Relaxed structures from a DFT study of these cases:
- an O vacancy with added H near the interface of amorphous Al2O3 on amorphous InGaZnO4
- an O vacancy near the interface of amorphous Al2O3 on amorphous InGaZnO4

They can include metastable forms and reference structures, such as a clean host or a free molecule. Learned potentials proposed many of the starting structures, and made any amorphous part.

A periodic cell (Al52Ga20HIn20O157Zn20, charge +3), relaxed in r2SCAN:
270
Lattice="11 0 0 0 11 0 0 0 25.6374" pbc="T T T"
O 7.653 9.476 0.188
O 0.247 9.921 0.267
Ga 8.361 3.567 0.42
In 2.596 3.99 0.498
O 5.786 7.323 0.616
Zn 3.569 0.566 0.725
Zn 6.846 0.082 0.839
O 1.344 7.64 1.023
Ga 5.737 5.169 1.079
O 8.98 5.218 1.119
O 3.912 5.501 1.084
In 10.938 6.074 1.111
In 3.434 7.585 1.085
O 5.931 3.192 1.232
In 9.436 9.049 1.184
H 5.848 7.602 1.549
O 3.076 2.257 1.617
O 3.323 9.784 1.58
O 9.074 2.527 1.749
O 0.428 0.89 1.806
Zn 10.993 2.836 1.762
Zn 1.466 9.903 1.87
O 0.979 4.454 2.114
O 5.578 0.292 2.25
O 9.701 7.438 2.548
Ga 5.8 2.057 2.638
O 8.78 10.517 2.586
O 6.412 5.587 2.808
Zn 8.48 5.751 2.995
O 4.473 7.71 2.987
Ga 10.361 0.273 3.193
Ga 2.857 2.019 3.434
O 0.405 9.674 3.499
In 4.335 9.887 3.49
O 1.215 6.703 3.623
Zn 8.827 2.795 3.653
O 7.147 1.925 3.864
O 4.602 2.664 3.909
Ga 1.385 4.855 3.943
O 2.871 0.312 4.05
Zn 5.093 4.682 4.05
Ga 10.843 7.885 3.961
O 1.578 2.973 4.278
O 9.355 4.504 4.273
Zn 3.039 7.073 4.268
In 6.128 7.365 4.412
O 6.151 9.424 4.385
O 3.265 5.132 4.506
In 7.587 10.901 4.455
O 10.054 1.419 4.566
Zn 1.65 10.097 5.026
O 8 6.875 5.059
O 3.096 8.805 5.086
O 6.257 4.151 5.526
Ga 5.721 2.361 5.565
Zn 0.106 2.846 5.645
O 10.744 8.029 5.745
O 0.872 4.867 5.835
O 8.938 10.1 5.802
In 8.345 4.958 6.019
O 6.64 0.888 6.1
O 5.052 6.76 6.11
In 2.783 4.008 6.359
O 4.109 2.278 6.556
In 8.801 8.201 6.735
Zn 0.362 6.468 6.754
O 0.984 10.669 6.753
In 9.936 0.473 7.001
In 3.939 8.266 6.978
Zn 2.745 0.86 7.109
O 1.471 2.495 7.147
O 9.702 2.609 7.091
Zn 5.664 5.361 7.418
O 9.488 6.219 7.415
O 4.194 10.344 7.37
O 1.854 7.592 7.592
O 7.432 4.446 7.826
O 7.024 8.75 7.801
In 6.392 10.793 7.825
Ga 0.903 9.182 7.887
O 3.988 4.477 7.991
O 8.394 0.383 8.465
Ga 4.353 2.692 8.537
O 10.179 8.893 8.479
In 8.033 2.563 8.566
O 6.02 1.89 8.653
In 0.233 3.079 8.773
O 3.297 1.147 9.087
Zn 8.552 5.53 9.058
O 4.223 8.27 9.093
O 10.88 1.014 9.252
O 5.933 6.066 9.302
Ga 3.866 10.16 9.287
O 1.959 9.706 9.367
Zn 2.274 7.529 9.594
O 9.454 3.84 9.664
In 6.33 8.109 9.675
O 5.656 10.396 9.928
Zn 1.584 0.522 9.964
O 1.652 3.928 9.999
Ga 9.999 7.949 10.106
O 8.329 7.09 10.232
O 4.499 3.389 10.383
Ga 4.704 5.251 10.372
O 0.487 6.94 10.391
In 9.338 0.213 10.454
Zn 5.975 1.404 10.578
O 7.908 1.758 10.681
O 3.196 6.345 10.793
Ga 2.828 3.016 11.172
O 9.735 9.368 11.307
O 2.085 1.403 11.565
In 1.189 5.344 11.623
In 9.144 3.06 11.712
O 3.442 9.318 11.761
Zn 7.511 6.371 11.988
Ga 4.24 7.47 11.975
O 5.947 8.411 11.986
O 5.418 5.883 12.05
O 5.159 1.209 12.276
O 10.986 3.634 12.3
Zn 5.086 10.293 12.277
O 10.053 1.007 12.428
O 8.109 4.655 12.479
O 2.777 4.173 12.581
Ga 0.849 1.279 12.883
Ga 9.809 8.95 13.123
Ga 2.301 9.112 13.226
O 8.334 7.758 13.294
Zn 4.329 4.834 13.425
O 0.552 8.293 13.403
O 3.23 7.361 13.488
O 0.523 5.63 13.644
Ga 5.944 2.004 13.684
O 1.52 10.769 13.737
O 7.81 2.194 13.765
Ga 6.706 8.442 13.804
O 5.86 3.807 14.042
Al 0.039 3.997 14.092
Al 7.714 4.079 14.093
O 6.283 10.198 14.054
O 0.702 2.327 14.36
Al 0.646 7.014 14.64
O 9.518 10.001 14.61
In 9.325 1.107 14.774
O 9.399 3.824 14.872
O 7.438 5.587 15.085
O 3.1 9.268 15.064
O 5.711 7.612 15.239
O 4.097 5.7 15.322
Al 3.616 7.527 15.293
O 5.324 1.444 15.379
Al 1.906 10.496 15.454
O 10.234 7.299 15.646
O 1.965 6.783 15.748
Al 6.196 10.93 15.654
O 3.039 3.382 15.762
Al 5.786 5.716 15.829
Al 1.375 2.504 16.049
O 0.668 4.249 15.987
Al 8.672 6.526 15.988
Al 2.442 5.046 16.054
Al 9.829 9.036 16.132
O 7.822 0.348 16.235
O 2.223 0.981 16.264
O 8.161 8.255 16.326
O 0.518 9.715 16.282
Al 4.589 2.782 16.353
O 10.498 1.886 16.559
Al 9.788 3.6 16.668
O 5.707 4.126 16.778
O 5.553 9.766 16.808
Al 6.503 8.21 16.921
O 8.95 5.21 17.199
O 8.051 2.88 17.265
O 3.944 7.674 17.29
O 6.608 6.383 17.408
Al 7.247 4.41 17.602
Al 7.866 1.213 17.764
O 2.5 5.199 17.845
Al 4.193 9.318 17.816
O 2.783 10.234 17.787
O 4.276 1.975 17.891
O 1.542 2.586 18.031
Al 1.05 9.64 17.965
Al 2.64 1.085 18.084
Al 2.711 6.875 18.311
O 10.128 9.142 18.346
O 10.35 3.571 18.481
O 1.371 8.004 18.494
Al 10.858 1.799 18.553
O 6.455 0.595 18.692
Al 1.173 4.29 18.686
O 6.729 8.504 18.713
O 0.828 0.198 18.791
O 9.274 0.866 18.764
O 0.178 5.798 18.966
Al 9.477 5.099 19.128
Al 7.207 6.804 19.149
Al 10.691 7.519 19.124
O 7.49 4.787 19.335
O 8.96 6.882 19.3
Al 5.078 1.589 19.429
O 4.551 9.359 19.634
Al 9.473 10.315 19.56
Al 6.364 9.983 19.731
O 3.326 0.975 19.89
O 3.433 6.732 19.957
O 0.414 1.907 20.386
O 1.895 4.168 20.403
O 5.989 6.418 20.428
O 7.979 10.168 20.445
O 5.961 2.869 20.453
Al 0.959 0.204 20.645
Al 6.279 4.679 20.834
Al 4.821 7.756 20.756
Al 3.751 10.531 20.828
O 5.527 0.378 20.94
O 9.83 4.739 20.865
O 0.047 7.71 20.864
O 2.112 9.774 20.868
O 10.437 10.367 21.004
Al 2.907 5.462 21.089
Al 1.197 2.95 21.499
O 6.141 8.82 21.48
Al 10.844 6.071 21.577
Al 6.606 1.706 21.685
Al 1.622 8.165 21.704
O 4.381 4.672 21.809
O 1.618 6.259 22.031
Al 7.585 9.591 22.045
O 3.587 8.095 22.083
O 8.322 2.151 22.215
Al 9.144 3.785 22.188
O 7.417 4.644 22.26
O 0.997 0.456 22.48
O 2.641 2.481 22.564
O 10.979 3.479 22.668
Al 10.612 10.242 22.786
Al 4.152 3.334 22.936
O 9.033 9.139 22.922
O 3.788 10.755 22.906
O 7.135 0.096 23.033
O 9.747 6.179 22.96
O 5.521 2.117 23.082
O 0.723 8.835 23.247
Al 2.386 0.886 23.35
Al 3.844 8.958 23.552
Al 5.44 0.149 23.682
Al 9.331 7.632 23.748
Al 8.443 1.202 23.759
Al 7.776 5.343 23.855
O 9.956 0.392 24.124
O 9.102 4.075 24.235
O 7.618 7.115 24.16
O 5.459 9.3 24.182
Al 10.925 3.881 24.361
O 4.15 3.469 24.692
O 2.816 8.392 24.794
O 2.071 0.66 25.017
Al 6.642 8.302 25.037
Al 0.982 8.453 25.034
O 7.56 1.961 25.109
Al 5.77 2.667 25.1
O 6.704 4.596 25.116
O 1.012 5.026 25.106
O 5.235 0.861 25.281
O 10.218 7.698 25.255
O 0.136 2.509 25.401
Al 0.321 0.735 25.53

A periodic cell (Al52Ga20HIn20O157Zn20, charge +3), relaxed in r2SCAN:
270
Lattice="11 0 0 0 11 0 0 0 25.6374" pbc="T T T"
O 5.425 7.03 0.261
O 0.2 9.911 0.269
Ga 8.256 3.596 0.379
In 2.569 3.975 0.634
O 7.479 9.11 0.557
Zn 3.592 0.507 0.764
O 9.031 5.216 1.039
Ga 5.67 5.28 1.002
O 1.385 7.66 1.036
In 10.974 6.07 1.099
In 3.529 7.531 1.097
In 9.445 8.949 1.145
O 5.972 3.245 1.198
O 3.836 5.384 1.493
O 3.272 9.714 1.616
O 3.027 2.192 1.66
O 9.021 2.55 1.689
Zn 10.918 2.859 1.74
O 0.396 0.92 1.797
Zn 1.418 9.648 1.856
Zn 6.854 10.213 1.988
O 5.314 0.316 2.15
O 0.919 4.451 2.167
Ga 5.728 2.048 2.524
O 9.723 7.392 2.558
O 8.774 10.411 2.613
O 6.428 5.662 2.772
Zn 8.456 5.712 2.848
Ga 10.343 0.268 3.124
O 4.408 7.744 3.095
Ga 2.818 2.001 3.465
O 0.369 9.665 3.507
In 4.242 9.894 3.54
Zn 8.72 2.826 3.562
O 1.198 6.702 3.697
O 7.05 1.887 3.812
O 4.573 2.688 3.861
Zn 5 4.721 3.892
O 6.354 9.547 3.95
Ga 1.336 4.842 3.987
Ga 10.808 7.864 3.997
O 2.867 0.347 4.225
O 9.267 4.522 4.215
In 6.171 7.414 4.243
O 1.51 2.94 4.301
Zn 3.023 7.068 4.343
O 9.872 1.391 4.473
O 3.209 5.115 4.584
In 7.75 0.051 4.661
Zn 1.58 10.078 5.036
O 7.986 7.005 5.096
O 3.07 8.829 5.164
O 6.191 4.225 5.439
Ga 5.707 2.416 5.477
Zn 0.048 2.701 5.632
O 10.764 8.063 5.789
O 0.792 4.816 5.875
In 8.271 5.048 5.929
O 5.12 6.85 6.035
O 8.979 10.136 5.987
O 6.665 1.004 6.188
In 2.74 3.995 6.377
O 4.129 2.303 6.548
Zn 0.339 6.447 6.741
In 8.777 8.207 6.767
O 1.021 10.654 6.803
Zn 2.791 0.841 7.044
In 3.999 8.267 7.002
O 1.472 2.448 7.14
O 9.733 2.466 7.137
In 10.002 0.347 7.323
Zn 5.641 5.359 7.287
O 9.451 6.245 7.399
O 4.255 10.354 7.392
O 1.888 7.532 7.6
O 7.426 4.424 7.734
O 7.006 8.818 7.835
Ga 0.946 9.113 7.846
In 6.376 10.861 7.91
O 3.989 4.502 8
In 8.028 2.572 8.528
Ga 4.346 2.695 8.509
O 10.21 8.947 8.484
O 8.345 0.373 8.633
O 6.019 1.931 8.713
In 0.239 3.083 8.737
Zn 8.474 5.557 8.993
O 3.277 1.158 9.057
O 4.252 8.296 9.124
O 5.96 6.069 9.209
Ga 3.871 10.189 9.306
O 10.837 1.029 9.361
O 1.978 9.688 9.353
O 9.453 3.892 9.591
Zn 2.273 7.558 9.597
In 6.346 8.107 9.675
Zn 1.58 0.501 9.934
O 1.649 3.952 9.961
O 5.602 10.49 10.037
Ga 9.996 7.997 10.106
Ga 4.689 5.265 10.248
O 8.336 7.11 10.211
O 4.481 3.399 10.372
O 0.481 6.988 10.398
In 9.268 0.273 10.607
Zn 5.938 1.576 10.661
O 7.895 1.867 10.748
O 3.196 6.351 10.758
Ga 2.8 3.023 11.144
O 9.731 9.395 11.338
O 2.073 1.399 11.531
In 9.21 3.19 11.617
In 1.207 5.389 11.592
O 3.463 9.324 11.778
Ga 4.259 7.496 11.924
O 5.978 8.41 11.937
O 5.425 5.887 11.951
Zn 7.494 6.387 11.955
O 0.049 3.646 12.247
Zn 5.112 10.365 12.215
O 5.1 1.317 12.355
O 10.056 1.071 12.543
O 8.114 4.68 12.463
O 2.751 4.177 12.56
Ga 0.901 1.264 12.902
Ga 9.824 8.916 13.14
Ga 2.329 9.094 13.235
Zn 4.273 4.943 13.325
O 8.339 7.732 13.29
O 0.581 8.285 13.4
O 3.275 7.311 13.459
O 0.529 5.644 13.628
O 1.565 10.761 13.746
Ga 5.838 2.129 13.781
O 7.689 2.223 13.821
Ga 6.708 8.448 13.757
Al 0.156 3.975 14.04
O 6.286 10.206 14.004
O 5.838 3.987 14.129
Al 7.807 4.045 14.062
O 0.935 2.382 14.319
O 9.523 10.005 14.587
In 9.304 1.133 14.698
Al 0.66 7.014 14.65
O 9.503 3.698 14.764
O 7.538 5.483 15.117
O 5.714 7.538 15.133
O 3.117 9.231 15.053
O 4.069 5.657 15.33
Al 3.655 7.489 15.273
O 5.314 1.438 15.456
Al 1.946 10.487 15.462
Al 5.785 5.415 15.601
O 10.246 7.335 15.648
Al 6.229 10.916 15.616
O 1.982 6.777 15.752
O 3.077 3.36 15.895
O 0.707 4.238 15.957
Al 8.691 6.549 15.985
Al 1.436 2.467 16.064
Al 2.445 5.031 16.085
Al 9.81 9.072 16.126
O 7.868 0.329 16.174
O 0.533 9.715 16.248
O 2.296 0.948 16.321
O 8.128 8.256 16.274
O 10.594 1.872 16.51
Al 4.556 2.681 16.517
Al 9.918 3.598 16.583
O 5.563 9.741 16.743
O 5.73 4.005 16.815
Al 6.437 8.115 16.805
O 8.161 2.88 17.128
O 9.094 5.197 17.109
O 6.667 6.297 17.31
O 3.986 7.676 17.269
Al 7.351 4.419 17.429
Al 7.986 1.224 17.672
Al 4.229 9.325 17.807
O 2.773 10.174 17.829
O 2.441 5.226 17.877
Al 1.031 9.618 17.929
O 4.264 1.866 18.092
O 1.593 2.567 18.083
Al 2.593 1.009 18.203
Al 2.733 6.904 18.29
O 10.096 9.17 18.277
O 10.445 3.6 18.427
O 1.318 7.965 18.463
O 6.598 0.595 18.619
Al 10.905 1.819 18.577
O 6.685 8.444 18.627
O 9.327 0.92 18.745
O 0.785 0.161 18.772
Al 1.229 4.263 18.795
Al 7.225 6.781 18.998
Al 10.628 7.534 19.046
Al 9.512 5.039 19.068
O 8.965 6.829 19.112
O 7.639 4.708 19.17
O 0.214 5.797 19.261
Al 5.4 1.655 19.401
O 4.596 9.43 19.605
Al 9.571 10.377 19.558
Al 6.432 9.934 19.659
O 3.507 6.762 19.907
O 2.877 0.82 20.095
O 0.422 1.947 20.391
O 6.081 2.97 20.442
O 6.119 6.318 20.358
O 8.04 10.192 20.393
O 1.981 4.195 20.496
Al 1.14 0.254 20.631
Al 6.707 4.654 20.687
Al 4.96 7.668 20.741
O 9.72 4.65 20.831
O 10.696 7.83 20.79
O 5.449 0.559 20.855
Al 3.771 10.511 20.863
O 2.201 9.541 21.006
O 10.553 10.424 20.996
Al 2.75 5.692 21.099
O 6.197 8.893 21.345
Al 10.678 6.091 21.363
Al 1.278 2.905 21.544
Al 1.165 8.286 21.673
Al 6.54 1.812 21.819
O 1.42 6.492 21.89
Al 7.586 9.684 22.013
O 8.33 2.132 22.219
Al 9.212 3.731 22.249
O 4 4.976 22.226
O 7.498 4.659 22.253
O 4.096 7.547 22.28
O 1.095 0.459 22.481
O 2.703 2.444 22.64
O 0.059 3.502 22.666
H 4.301 5.808 22.67
O 9.701 6.255 22.84
Al 10.591 10.401 22.797
O 3.88 10.597 22.855
O 7.008 0.176 23.006
O 8.981 9.284 22.957
O 5.561 2.534 23.086
Al 4.055 3.438 23.135
O 0.504 8.868 23.258
Al 2.502 0.798 23.388
Al 3.932 8.715 23.514
Al 9.382 7.719 23.679
Al 8.401 1.244 23.794
Al 7.884 5.395 23.834
Al 5.444 10.915 23.867
O 9.954 0.491 24.132
O 7.695 7.152 24.145
O 9.188 4.097 24.181
O 5.497 9.192 24.246
Al 10.995 3.892 24.372
O 2.744 8.373 24.688
O 4.127 3.637 24.846
O 2.083 0.55 25.027
O 7.517 2.082 25.017
Al 0.973 8.457 25.015
O 5.005 1.002 25.101
Al 5.76 2.696 25.051
O 6.777 4.659 25.09
O 1.061 5.055 25.126
Al 6.561 8.07 25.14
O 10.253 7.656 25.221
O 0.271 2.53 25.409
Al 0.368 0.744 25.566

A periodic cell (Al52Ga20HIn20O157Zn20, charge +3), relaxed in r2SCAN:
270
Lattice="11 0 0 0 11 0 0 0 25.6374" pbc="T T T"
O 7.611 9.357 0.217
O 0.199 9.93 0.234
O 5.544 7.262 0.322
In 2.58 4.011 0.534
Zn 3.527 0.601 0.737
Ga 8.233 3.365 0.769
Ga 5.698 5.491 0.992
O 1.388 7.668 1.012
Zn 6.628 10.764 0.954
O 8.941 5.05 1.142
In 10.938 6.073 1.11
In 3.525 7.62 1.07
O 3.858 5.462 1.246
In 9.414 9.014 1.168
O 6.232 3.159 1.295
O 3.108 2.274 1.647
O 3.305 9.831 1.583
O 0.454 0.867 1.812
Zn 0.02 2.832 1.815
Zn 1.431 9.816 1.848
O 9.151 2.35 1.972
O 0.964 4.471 2.113
O 5.558 0.26 2.39
O 9.685 7.374 2.505
O 8.732 10.451 2.599
Ga 5.834 2.042 2.661
O 6.393 5.653 2.771
Zn 8.441 5.718 2.982
O 4.359 7.726 3.049
Ga 10.297 0.284 3.145
Ga 2.852 2.02 3.461
O 0.346 9.652 3.467
O 1.154 6.684 3.631
In 4.234 9.869 3.559
Zn 8.857 2.752 3.848
O 7.143 1.922 3.932
O 4.607 2.671 3.896
Zn 5.054 4.688 3.957
Ga 1.366 4.85 3.954
Ga 10.786 7.87 3.953
O 2.837 0.343 4.154
O 1.502 2.962 4.217
O 9.348 4.518 4.289
Zn 2.965 7.071 4.283
In 6.081 7.353 4.334
In 7.488 10.859 4.445
O 3.24 5.118 4.526
O 6.038 9.412 4.494
O 10.091 1.33 4.64
O 7.962 6.904 5.037
Zn 1.539 10.103 5.023
O 2.978 8.806 5.125
O 6.238 4.204 5.472
Ga 5.75 2.401 5.559
Zn 0.162 2.849 5.679
O 10.707 8.036 5.737
O 8.855 10.062 5.768
O 0.884 4.873 5.866
In 8.307 5.006 6.002
O 6.663 0.929 6.137
O 5.034 6.778 6.096
In 2.813 4.074 6.41
O 4.141 2.337 6.567
In 8.765 8.199 6.73
Zn 0.34 6.487 6.754
O 0.928 10.692 6.766
In 9.881 0.479 6.866
In 3.927 8.286 6.957
Zn 2.772 0.882 7.071
O 9.737 2.612 7.087
O 1.522 2.516 7.158
Zn 5.665 5.395 7.386
O 9.455 6.232 7.413
O 4.197 10.367 7.351
O 1.823 7.61 7.605
O 7.413 4.426 7.798
O 7.024 8.77 7.83
In 6.405 10.805 7.833
Ga 0.879 9.209 7.901
O 4.016 4.508 8.054
O 8.433 0.394 8.436
In 8.053 2.558 8.546
Ga 4.374 2.695 8.547
O 10.162 8.893 8.495
O 6.039 1.893 8.68
In 0.243 3.08 8.772
Zn 8.505 5.534 9.044
O 3.309 1.156 9.075
O 4.22 8.286 9.076
O 5.962 6.079 9.284
Ga 3.868 10.179 9.259
O 10.9 1.072 9.357
O 1.963 9.725 9.366
O 9.448 3.857 9.645
Zn 2.272 7.552 9.588
In 6.323 8.12 9.682
O 5.647 10.407 9.942
Zn 1.611 0.54 9.975
O 1.661 3.944 9.996
Ga 9.992 7.945 10.109
O 8.328 7.085 10.242
Ga 4.696 5.257 10.311
In 9.35 0.2 10.437
O 4.51 3.392 10.4
O 0.492 6.961 10.415
Zn 5.99 1.422 10.595
O 7.931 1.74 10.682
O 3.201 6.352 10.771
Ga 2.832 3.033 11.175
O 9.734 9.369 11.317
O 2.123 1.409 11.583
In 1.195 5.36 11.617
In 9.172 3.065 11.675
O 3.441 9.3 11.766
O 5.424 5.883 12.016
Zn 7.509 6.347 11.971
Ga 4.242 7.465 11.961
O 5.949 8.414 11.975
Zn 5.086 10.296 12.244
O 5.147 1.214 12.28
O 0.01 3.627 12.282
O 10.054 1.02 12.496
O 8.118 4.634 12.467
O 2.768 4.19 12.588
Ga 0.869 1.284 12.882
Ga 9.812 8.936 13.124
Ga 2.303 9.095 13.221
O 8.342 7.734 13.299
Zn 4.332 4.856 13.39
O 0.557 8.283 13.417
O 3.238 7.334 13.483
Ga 5.912 2.021 13.688
O 0.513 5.628 13.651
O 1.531 10.762 13.725
O 7.769 2.183 13.773
Ga 6.714 8.438 13.777
O 6.297 10.192 14.04
O 5.853 3.832 14.05
Al 0.073 3.979 14.068
Al 7.732 4.047 14.075
O 0.798 2.351 14.351
O 9.523 9.987 14.61
In 9.32 1.099 14.721
Al 0.651 7.006 14.654
O 9.432 3.755 14.837
O 7.472 5.547 15.081
O 3.105 9.254 15.057
O 5.718 7.586 15.207
O 4.095 5.686 15.34
Al 3.627 7.514 15.281
O 5.325 1.433 15.386
Al 1.919 10.495 15.431
Al 6.221 10.925 15.634
O 10.253 7.298 15.686
O 3.051 3.376 15.816
Al 5.799 5.665 15.78
O 1.974 6.777 15.762
O 0.678 4.242 16
Al 8.681 6.523 15.981
Al 1.401 2.489 16.054
Al 2.445 5.039 16.075
Al 9.829 9.046 16.139
O 7.847 0.334 16.223
O 2.249 0.96 16.281
O 8.158 8.247 16.311
O 0.538 9.715 16.268
Al 4.598 2.755 16.374
O 10.552 1.87 16.558
Al 9.842 3.583 16.632
O 5.725 4.091 16.771
O 5.57 9.763 16.788
Al 6.492 8.19 16.879
O 8.1 2.856 17.237
O 8.992 5.179 17.162
O 3.967 7.684 17.282
O 6.619 6.359 17.361
Al 7.283 4.377 17.544
Al 7.903 1.196 17.75
Al 4.231 9.322 17.823
O 2.805 10.213 17.82
O 4.293 1.946 17.919
O 2.459 5.216 17.884
Al 1.072 9.63 17.939
Al 2.661 1.065 18.097
O 1.576 2.57 18.061
Al 2.743 6.896 18.305
O 10.117 9.158 18.293
O 10.4 3.586 18.463
O 1.351 7.976 18.474
Al 10.89 1.793 18.552
O 6.492 0.585 18.686
Al 1.18 4.264 18.737
O 6.707 8.477 18.695
O 0.843 0.16 18.817
O 9.309 0.873 18.764
Al 10.643 7.523 19.031
Al 9.448 5.044 19.117
Al 7.218 6.773 19.07
O 8.963 6.842 19.148
O 0.204 5.79 19.218
O 7.508 4.747 19.278
Al 5.115 1.579 19.442
Al 9.532 10.325 19.563
O 4.576 9.364 19.652
Al 6.416 9.98 19.728
O 3.294 0.952 19.921
O 3.556 6.753 19.916
O 0.451 1.911 20.383
O 6.079 6.395 20.399
O 8.035 10.167 20.441
O 5.966 2.875 20.451
O 1.866 4.19 20.47
Al 1.029 0.225 20.658
Al 4.962 7.738 20.693
Al 6.336 4.662 20.8
O 9.746 4.695 20.845
O 10.846 7.787 20.767
O 5.545 0.401 20.922
Al 3.813 10.551 20.852
Al 2.954 5.476 21.004
O 2.198 9.694 20.963
O 10.508 10.361 21.012
Al 10.881 6.047 21.315
O 6.186 8.867 21.435
Al 1.189 2.929 21.557
Al 1.256 8.31 21.644
Al 6.626 1.733 21.708
O 4.345 4.686 21.828
O 1.734 6.521 21.843
Al 7.613 9.635 22.063
O 8.331 2.212 22.198
Al 9.131 3.87 22.257
O 7.363 4.673 22.26
O 4.014 7.822 22.317
H 3.253 7.213 22.447
O 1.031 0.462 22.48
O 2.661 2.471 22.565
O 10.983 3.469 22.7
O 10.063 6.252 22.839
Al 10.566 10.31 22.82
O 3.829 10.751 22.913
O 7.165 0.172 23.01
Al 4.147 3.349 22.975
O 9.024 9.143 22.955
O 5.509 2.119 23.092
O 0.627 8.877 23.246
Al 2.407 0.895 23.369
Al 3.943 9.014 23.63
Al 5.496 0.228 23.733
Al 9.4 7.562 23.68
Al 8.466 1.311 23.756
Al 7.602 5.261 23.921
O 9.947 0.449 24.111
O 9.062 4.216 24.12
O 7.689 7.045 24.12
O 5.554 9.392 24.182
Al 10.837 3.931 24.385
O 4.101 3.404 24.74
O 2.776 8.455 24.721
O 2.043 0.712 25.028
Al 6.622 8.191 24.998
Al 0.962 8.461 25.031
O 7.61 2.117 25.063
O 6.436 4.628 25.063
O 0.998 5.024 25.115
Al 5.798 2.756 25.166
O 10.228 7.65 25.25
O 5.289 0.891 25.358
O 0.001 2.537 25.439
Al 0.293 0.768 25.556
